Relaxed crystal structures

Ga3S7 (R-3m), relaxed in r2SCAN+rVV10:
{"group": "R-3m", "cell": {"a": 7.001, "c": 26.44}, "sites": [["Ga", "18h", 0.162, 0.838, 0.7263], ["S", "3a", 0, 0, 0], ["S", "6c", 0, 0, 0.2253], ["S", "6c", 0, 0, 0.4018], ["S", "9e", 0.5, 0, 0], ["S", "18h", 0.1651, 0.8349, 0.5584]]}

Ga2S3 (Cmc21), no spin, relaxed in r2SCAN+rVV10:
{"group": "Cmc2_1", "cell": {"a": 11.096, "b": 6.422, "c": 6.053}, "sites": [["Ga", "8b", 0.1591, 0.1701, 0], ["S", "8b", 0.165, 0.1726, 0.3832], ["S", "4a", 0, 0.3311, 0.8649]]}

Ga2S3 (Cc), no spin, relaxed in r2SCAN+rVV10:
{"group": "Cc", "cell": {"a": 6.366, "b": 11.143, "c": 6.342, "beta": 108.79}, "sites": [["Ga", "4a", 0.51, 0.0838, 0.505], ["Ga", "4a", 0.4789, 0.2542, 0.0015], ["S", "4a", 0.3525, 0.0801, 0.1211], ["S", "4a", 0.8747, 0.0837, 0.6406], ["S", "4a", 0.8639, 0.2462, 0.1167]]}

Ga3S7 (Pc), relaxed in r2SCAN+rVV10:
{"group": "Pc", "cell": {"a": 47.249, "b": 6.446, "c": 6.058, "beta": 88.41}, "sites": [["Ga", "2a", 0.0373, 0.1748, 0], ["Ga", "2a", 0.0795, 0.6735, -0.002], ["Ga", "2a", 0.1541, 0.671, -0.0197], ["Ga", "2a", 0.1967, 0.1705, -0.0287], ["Ga", "2a", 0.2715, 0.1699, -0.0444], ["Ga", "2a", 0.314, 0.6698, -0.0535], ["Ga", "2a", 0.3888, 0.6699, -0.0694], ["Ga", "2a", 0.4313, 0.1698, -0.0786], ["Ga", "2a", 0.5061, 0.1701, -0.0946], ["Ga", "2a", 0.5487, 0.6701, -0.1038], ["Ga", "2a", 0.6233, 0.669, -0.1184], ["Ga", "2a", 0.6654, 0.1697, -0.1238], ["S", "2a", 0.0381, 0.1661, 0.385], ["S", "2a", 0.0792, 0.6684, 0.3813], ["S", "2a", 0.1556, 0.6706, 0.3632], ["S", "2a", 0.1954, 0.1711, 0.3546], ["S", "2a", 0.2728, 0.1716, 0.3384], ["S", "2a", 0.3127, 0.6717, 0.3298], ["S", "2a", 0.3901, 0.6716, 0.3133], ["S", "2a", 0.43, 0.1717, 0.3047], ["S", "2a", 0.5075, 0.1715, 0.2882], ["S", "2a", 0.5473, 0.6715, 0.2796], ["S", "2a", 0.6242, 0.6725, 0.2648], ["S", "2a", 0.6649, 0.173, 0.26], ["S", "2a", 0.002, 0.3701, 0.8759], ["S", "2a", 0.1169, 0.8347, 0.8551], ["S", "2a", 0.2342, 0.3308, 0.8288], ["S", "2a", 0.3514, 0.8305, 0.8037], ["S", "2a", 0.4687, 0.3305, 0.7787], ["S", "2a", 0.5861, 0.8311, 0.7543], ["S", "2a", 0.7031, 0.3333, 0.7323], ["S", "2a", 0.7333, 0.294, -0.0281], ["S", "2a", 0.7631, 0.1038, 0.8305], ["S", "2a", 0.7919, 0.2916, 0.6644], ["S", "2a", 0.823, 0.3513, -0.1112], ["S", "2a", 0.8531, 0.1254, -0.1506], ["S", "2a", 0.8842, 0.2356, 0.633], ["S", "2a", 0.9135, 0.3699, 0.8339], ["S", "2a", 0.9409, 0.1393, -0.0768], ["S", "2a", 0.9761, 0.1648, 0.7168]]}

Ga3S7 (Cc), relaxed in r2SCAN+rVV10:
{"group": "Cc", "cell": {"a": 47.398, "b": 6.513, "c": 5.873, "beta": 91.49}, "sites": [["Ga", "4a", 0.0375, 0.1723, 0], ["Ga", "4a", 0.0801, 0.6697, 0.0078], ["Ga", "4a", 0.1844, 0.6621, 0.9923], ["Ga", "4a", 0.2275, 0.1621, 1.0014], ["Ga", "4a", 0.3316, 0.1648, 0.0623], ["Ga", "4a", 0.3743, 0.6663, 0.0712], ["S", "4a", 0.0384, 0.1736, 0.393], ["S", "4a", 0.0792, 0.6752, 0.4002], ["S", "4a", 0.1856, 0.6824, 0.6005], ["S", "4a", 0.2264, 0.1823, 0.6091], ["S", "4a", 0.3323, 0.1794, 0.4548], ["S", "4a", 0.3735, 0.6775, 0.4631], ["S", "4a", -0.0026, 0.3103, 0.8685], ["S", "4a", 0.1186, 0.808, 0.8624], ["S", "4a", 0.1462, 0.8001, 0.1437], ["S", "4a", 0.2657, 0.3011, 0.168], ["S", "4a", 0.2934, 0.306, 0.8986], ["S", "4a", 0.4116, 0.8221, 0.9281], ["S", "4a", 0.442, 0.8101, 0.1928], ["S", "4a", 0.4721, 0.6233, 1.0734]]}

Ga3S7 (Cc), relaxed in r2SCAN+rVV10:
{"group": "Cc", "cell": {"a": 6.336, "b": 98.767, "c": 6.28, "beta": 108.08}, "sites": [["Ga", "4a", 0.5096, 0.0094, 0.5051], ["Ga", "4a", 0.4786, 0.0288, 0.0021], ["Ga", "4a", 0.9786, 0.0279, 0.5021], ["Ga", "4a", 0.0096, 0.0473, 0.0051], ["Ga", "4a", 0.0095, 0.0661, 0.5051], ["Ga", "4a", 0.9784, 0.0856, 0.0021], ["Ga", "4a", 0.4784, 0.0846, 0.5023], ["Ga", "4a", 0.51, 0.1042, 0.005], ["Ga", "4a", 0.5089, 0.1227, 0.5056], ["Ga", "4a", 0.488, 0.1427, 0.0048], ["Ga", "4a", 0.9777, 0.1408, 0.5091], ["Ga", "4a", 0.0164, 0.1616, 0.0242], ["S", "4a", 0.3512, 0.0091, 0.1209], ["S", "4a", 0.8741, 0.0095, 0.6408], ["S", "4a", 0.8638, 0.028, 0.1157], ["S", "4a", 0.3637, 0.0287, 0.6156], ["S", "4a", 0.851, 0.0476, 0.6209], ["S", "4a", 0.3742, 0.0473, 0.1407], ["S", "4a", 0.8513, 0.0658, 0.1209], ["S", "4a", 0.374, 0.0661, 0.6406], ["S", "4a", 0.3637, 0.0849, 0.1159], ["S", "4a", 0.8635, 0.0854, 0.6158], ["S", "4a", 0.3497, 0.1042, 0.6209], ["S", "4a", 0.8745, 0.104, 0.1416], ["S", "4a", 0.3551, 0.1229, 0.1207], ["S", "4a", 0.8732, 0.1223, 0.6435], ["S", "4a", 0.8733, 0.1415, 0.121], ["S", "4a", 0.3652, 0.1421, 0.6162], ["S", "4a", 0.854, 0.1611, 0.6234], ["S", "4a", 0.3836, 0.162, 0.1166], ["S", "4a", 0.9103, 0.1795, 0.1987], ["S", "4a", 1.0809, 0.1733, 0.5142], ["S", "4a", 0.4943, 0.1932, 0.7012], ["S", "4a", 0.4777, 0.241, 0.6917], ["S", "4a", 0.7243, 0.2173, 0.4714], ["S", "4a", 0.255, 0.217, -0.0694], ["S", "4a", 0.7886, 0.2006, 0.6769], ["S", "4a", 0.7758, 0.2345, 0.6628], ["S", "4a", 0.4494, 0.1999, -0.0051], ["S", "4a", 0.4518, 0.234, -0.0092]]}

Ga3S7 (Cc), relaxed in r2SCAN+rVV10:
{"group": "Ia", "cell": {"a": 6.229, "b": 101.612, "c": 6.163, "beta": 107.14}, "sites": [["Ga", "4a", 0.5012, 0.259, 0.4817], ["Ga", "4a", 0.4816, 0.2786, -0.0175], ["Ga", "4a", 0.9704, 0.2772, 0.49], ["Ga", "4a", 0.01, 0.2971, 0.005], ["Ga", "4a", 0.5816, 0.3667, 0.7408], ["Ga", "4a", 1.0816, 0.3653, 0.2408], ["Ga", "4a", 0.1108, 0.3856, 0.7512], ["Ga", "4a", 0.6108, 0.3464, 0.2513], ["Ga", "4a", 0.4818, 0.4552, -0.0106], ["Ga", "4a", 0.9823, 0.4529, 0.4879], ["Ga", "4a", 0.0097, 0.4734, 0], ["Ga", "4a", 0.5094, 0.4348, 0.5013], ["S", "4a", 0.343, 0.2594, 0.0952], ["S", "4a", 0.8686, 0.2589, 0.6243], ["S", "4a", 0.8694, 0.2774, 0.0984], ["S", "4a", 0.3609, 0.2781, 0.5906], ["S", "4a", 0.845, 0.297, 0.6045], ["S", "4a", 0.3804, 0.2975, 0.0963], ["S", "4a", 0.8914, 0.3144, 0.1714], ["S", "4a", 0.0662, 0.3099, 0.4975], ["S", "4a", 0.9727, 0.3658, 0.8476], ["S", "4a", 0.4726, 0.3662, 0.3476], ["S", "4a", 0.9523, 0.3852, 0.3513], ["S", "4a", 0.4821, 0.3854, 0.8589], ["S", "4a", 0.9927, 0.4031, 0.9152], ["S", "4a", 0.1704, 0.398, 0.236], ["S", "4a", 0.4524, 0.3468, 0.8513], ["S", "4a", 0.9821, 0.3466, 0.3592], ["S", "4a", 0.4926, 0.3289, 0.4152], ["S", "4a", 0.6704, 0.3339, 0.7361], ["S", "4a", 0.8721, 0.4536, 0.0936], ["S", "4a", 0.3722, 0.4546, 0.5948], ["S", "4a", 0.8479, 0.4726, 0.5989], ["S", "4a", 0.3801, 0.4742, 0.096], ["S", "4a", 0.8823, 0.4906, 0.162], ["S", "4a", 0.0587, 0.4861, 0.4869], ["S", "4a", 0.3486, 0.4354, 0.1002], ["S", "4a", 0.8799, 0.4339, 0.5946], ["S", "4a", 0.3886, 0.4176, 0.6684], ["S", "4a", 0.5657, 0.4222, -0.0068]]}

Ga3S7 (P21), relaxed in r2SCAN+rVV10:
{"group": "P2_1", "cell": {"a": 24.582, "b": 5.995, "c": 13.021, "beta": 91.99}, "sites": [["Ga", "2a", 0.1529, -0.0075, 0.8422], ["Ga", "2a", 0.9983, -0.0076, 0.8377], ["Ga", "2a", 0.0722, -0.0064, 0.5858], ["Ga", "2a", 0.1527, 0.4974, 0.6868], ["Ga", "2a", 0.9976, 0.4913, 0.6587], ["Ga", "2a", 0.0674, 0.4922, 0.9215], ["Ga", "2a", 0.3495, 0.9895, 0.8218], ["Ga", "2a", 0.5043, 1, 0.8392], ["Ga", "2a", 0.4311, 0.9986, 0.5773], ["Ga", "2a", 0.3502, 0.4955, 0.6606], ["Ga", "2a", 0.5035, 0.4983, 0.6619], ["Ga", "2a", 0.4301, 0.4969, 0.9152], ["S", "2a", 0.1487, 0.3793, 0.8551], ["S", "2a", 0.9915, 0.3758, 0.8271], ["S", "2a", 0.0775, 0.3792, 0.5883], ["S", "2a", 0.1521, 0.8812, 0.671], ["S", "2a", 0.9951, 0.8769, 0.6681], ["S", "2a", 0.0764, 0.8755, 0.9243], ["S", "2a", 0.3499, 0.6041, 0.831], ["S", "2a", 0.5069, 0.614, 0.8313], ["S", "2a", 0.4252, 0.6129, 0.5751], ["S", "2a", 0.352, 0.1073, 0.6527], ["S", "2a", 0.5082, 0.1134, 0.6698], ["S", "2a", 0.426, 0.1116, 0.9151], ["S", "2a", 0.2279, 0.8605, 0.9222], ["S", "2a", 0.2289, 0.3369, 0.6345], ["S", "2a", 0.2792, 0.1315, 0.9034], ["S", "2a", 0.2736, 0.6055, 0.5804], ["S", "2a", 0.0695, 0.3474, 0.0771], ["S", "2a", 0.074, 0.8559, 0.4282], ["S", "2a", 0.4249, 0.6366, 0.0719], ["S", "2a", 0.4261, 0.1346, 0.4189], ["S", "2a", 0.2926, 1.0014, 0.3845], ["S", "2a", 0.206, 0.6041, 0.1972], ["S", "2a", 0.311, 0.9881, 0.2315], ["S", "2a", 0.2096, 0.9938, 0.3967], ["S", "2a", 0.2517, 0.4106, 0.1027], ["S", "2a", 0.1502, 0.4032, 0.2667], ["S", "2a", 0.3218, 0.3083, 0.1805], ["S", "2a", 0.1828, 0.3182, 0.4082]]}

Ga3S7 (Cm), relaxed in r2SCAN+rVV10:
{"group": "Cm", "cell": {"a": 6.333, "b": 96.948, "c": 6.351, "beta": 108.58}, "sites": [["Ga", "4b", 0.502, 0.2404, 0.5088], ["Ga", "4b", -0.0012, 0.2208, 0.4778], ["Ga", "4b", 0.4987, 0.2217, 0.9778], ["Ga", "4b", 0.0019, 0.2021, 0.0087], ["Ga", "4b", 0.5019, 0.1828, 0.0086], ["Ga", "4b", -0.0015, 0.1632, 0.9775], ["Ga", "4b", 0.4993, 0.1641, 0.4776], ["Ga", "4b", 0.0024, 0.1445, 0.5089], ["Ga", "4b", 0.505, 0.1252, 0.51], ["Ga", "4b", -0.0026, 0.1059, 0.4845], ["Ga", "4b", 0.5072, 0.1061, 0.972], ["Ga", "4b", 0.9696, 0.0889, 0.0136], ["S", "4b", 0.1183, 0.2408, 0.351], ["S", "4b", 0.6376, 0.2404, 0.8737], ["S", "4b", 0.1138, 0.2217, 0.8632], ["S", "4b", 0.6139, 0.2208, 0.3632], ["S", "4b", 0.6182, 0.2017, 0.8509], ["S", "4b", 0.1376, 0.2021, 0.3737], ["S", "4b", 0.1182, 0.1832, 0.851], ["S", "4b", 0.6379, 0.1828, 0.3735], ["S", "4b", 0.1144, 0.1641, 0.3631], ["S", "4b", 0.6138, 0.1632, 0.863], ["S", "4b", 0.6188, 0.1441, 0.3506], ["S", "4b", 0.1381, 0.1445, 0.8739], ["S", "4b", 0.1196, 0.1256, 0.3523], ["S", "4b", 0.6337, 0.1256, 0.8746], ["S", "4b", 0.1184, 0.1068, 0.8673], ["S", "4b", 0.6147, 0.1056, 0.362], ["S", "4b", 0.6092, 0.0859, 0.8592], ["S", "4b", 0.1347, 0.087, 0.3753], ["S", "4b", 0.1458, 0.069, 0.8532], ["S", "4b", 0.341, 0.0569, 0.1168], ["S", "4b", 0.8957, 0.0555, 0.6746], ["S", "4b", 0.1422, 0.0521, 0.3045], ["S", "4b", 0.7123, 0.0509, 0.8796], ["S", "4b", 0.9127, 0.0379, 0.1178], ["S", "4b", 0.3165, 0.0231, 0.6368], ["S", "4b", 0.3091, 0.0173, 0.9439], ["S", "4b", 0.6219, 0.0175, 0.6122], ["S", "2a", 0.1132, 0, 0.907], ["S", "2a", 0.5822, 0, 0.4198]]}

Ga3S7 (Pc), relaxed in r2SCAN+rVV10:
{"group": "Pc", "cell": {"a": 6.334, "b": 49.585, "c": 6.281, "beta": 108.02}, "sites": [["Ga", "2a", 0.5091, 0.0188, 0.5052], ["Ga", "2a", 0.4781, 0.0574, 0.0023], ["Ga", "2a", 0.9781, 0.0555, 0.5023], ["Ga", "2a", 0.0091, 0.0941, 0.0052], ["Ga", "2a", 0.0089, 0.1318, 0.5052], ["Ga", "2a", 0.978, 0.1704, 0.0023], ["Ga", "2a", 0.4778, 0.1685, 0.5023], ["Ga", "2a", 0.5096, 0.2074, 0.0051], ["Ga", "2a", 0.5078, 0.2447, 0.5052], ["Ga", "2a", 0.4869, 0.2838, 0.0047], ["Ga", "2a", 0.9775, 0.2809, 0.5098], ["Ga", "2a", 0.0163, 0.3217, 0.0251], ["S", "2a", 0.3507, 0.0182, 0.1212], ["S", "2a", 0.8736, 0.0189, 0.6409], ["S", "2a", 0.8633, 0.0557, 0.1159], ["S", "2a", 0.3632, 0.0573, 0.6159], ["S", "2a", 0.8506, 0.0948, 0.6212], ["S", "2a", 0.3736, 0.0941, 0.1408], ["S", "2a", 0.8508, 0.1311, 0.1212], ["S", "2a", 0.3734, 0.1318, 0.6407], ["S", "2a", 0.3633, 0.1689, 0.116], ["S", "2a", 0.863, 0.1702, 0.6161], ["S", "2a", 0.3494, 0.2077, 0.6212], ["S", "2a", 0.874, 0.207, 0.1418], ["S", "2a", 0.3536, 0.2446, 0.1206], ["S", "2a", 0.8721, 0.244, 0.6438], ["S", "2a", 0.8724, 0.2817, 0.1217], ["S", "2a", 0.3646, 0.2832, 0.6163], ["S", "2a", 0.8523, 0.3211, 0.6249], ["S", "2a", 0.383, 0.322, 0.1203], ["S", "2a", 0.9008, 0.3573, 0.1924], ["S", "2a", 0.0672, 0.3477, 0.516], ["S", "2a", 0.6368, 0.4354, -0.189], ["S", "2a", 0.6288, 0.47, 0.6286], ["S", "2a", 0.3079, 0.4749, 0.4243], ["S", "2a", 0.2819, 0.4599, 0.1123], ["S", "2a", 0.4322, 0.395, 0.1472], ["S", "2a", 0.5077, 0.3816, 0.4718], ["S", "2a", 0.7647, 0.4042, 0.6694], ["S", "2a", 1.1689, 0.4209, 1.0955]]}

Ga6S11 (P1), no spin, relaxed in r2SCAN+rVV10:
{"group": "P1", "cell": {"a": 6.305, "b": 20.153, "c": 6.264, "alpha": 94.98, "beta": 107.99, "gamma": 86.66}, "sites": [["Ga", "1a", 0.978, 0.002, 0.003], ["Ga", "1a", 0.4991, 0.094, 0.0279], ["Ga", "1a", 0.4876, 0.1859, 0.5506], ["Ga", "1a", 0.4565, 0.2832, 0.074], ["Ga", "1a", 0.9474, 0.2756, 0.5774], ["Ga", "1a", 0.9748, 0.3752, 0.1177], ["Ga", "1a", 0.4788, 0.9976, 0.5019], ["Ga", "1a", 0.0202, 0.9062, 0.4824], ["Ga", "1a", 0.0279, 0.8134, 0.9591], ["Ga", "1a", 0.0165, 0.7177, 0.4355], ["Ga", "1a", 0.5074, 0.7226, 0.9382], ["Ga", "1a", 0.5576, 0.6225, 0.4278], ["S", "1a", 0.8647, 0.0015, 0.6163], ["S", "1a", 0.3383, 0.0946, 0.6436], ["S", "1a", 0.8651, 0.0928, 0.1649], ["S", "1a", 0.3324, 0.1863, 0.1656], ["S", "1a", 0.8534, 0.1843, 0.6898], ["S", "1a", 0.8432, 0.2763, 0.189], ["S", "1a", 0.335, 0.2815, 0.6846], ["S", "1a", 0.8131, 0.3753, 0.7175], ["S", "1a", 0.3425, 0.3779, 0.213], ["S", "1a", 0.8457, 0.4622, 0.3058], ["S", "1a", 0.0228, 0.4405, 0.6243], ["S", "1a", 0.3648, 0.9986, 0.1154], ["S", "1a", 0.8598, 0.9049, 0.0975], ["S", "1a", 0.386, 0.9067, 0.6183], ["S", "1a", 0.8722, 0.8144, 0.5746], ["S", "1a", 0.3938, 0.8138, 0.0971], ["S", "1a", 0.4027, 0.7214, 0.5498], ["S", "1a", 0.8966, 0.7177, 0.0474], ["S", "1a", 0.3987, 0.6218, 0.0283], ["S", "1a", 0.9258, 0.6249, 0.5403], ["S", "1a", 0.4477, 0.5343, 0.5685], ["S", "1a", 0.6214, 0.5581, 0.8941]]}

Ga3S7 (P-1), relaxed in r2SCAN+rVV10:
{"group": "P-1", "cell": {"a": 7.027, "b": 7.265, "c": 18.677, "alpha": 94.95, "beta": 100.87, "gamma": 104.78}, "sites": [["Ga", "2i", 0.0098, 0.0313, 0.129], ["Ga", "2i", 0.0119, 0.5319, 0.1301], ["Ga", "2i", 0.103, 0.7121, 0.7096], ["Ga", "2i", 0.1043, 0.2116, 0.7103], ["Ga", "2i", 0.48, 0.0863, 0.8481], ["Ga", "2i", 0.4785, 0.5864, 0.8476], ["S", "2i", 0.066, 0.0721, 0.2558], ["S", "2i", 0.0679, 0.5738, 0.2579], ["S", "2i", 0.0769, 0.1592, 0.5893], ["S", "2i", 0.0858, 0.6979, 0.5891], ["S", "2i", 0.1812, 0.3163, 0.0943], ["S", "2i", 0.18, 0.8152, 0.0939], ["S", "2i", 0.2633, 0.977, 0.596], ["S", "2i", 0.3019, 0.5603, 0.9336], ["S", "2i", 0.3044, 0.0612, 0.9345], ["S", "2i", 0.3685, 0.6689, 0.4483], ["S", "2i", 0.3968, 0.2333, 0.4597], ["S", "2i", 0.44, 0.8092, 0.768], ["S", "2i", 0.4409, 0.3087, 0.7679], ["S", "2i", 0.4517, 0.4498, 0.3954]]}

Ga2S5 (P21), no spin, relaxed in r2SCAN+rVV10:
{"group": "P2_1", "cell": {"a": 7.232, "b": 6.014, "c": 7.794, "beta": 103.45}, "sites": [["Ga", "2a", 0.1051, 0, 0.4237], ["Ga", "2a", 0.3937, 0.508, 0.579], ["S", "2a", 0.02, 0.1201, 0.1461], ["S", "2a", 0.1015, 0.6126, 0.4058], ["S", "2a", 0.2289, 0.4378, 0.9196], ["S", "2a", 0.3975, 0.1195, 0.5879], ["S", "2a", 0.4446, 0.6243, 0.8568]]}
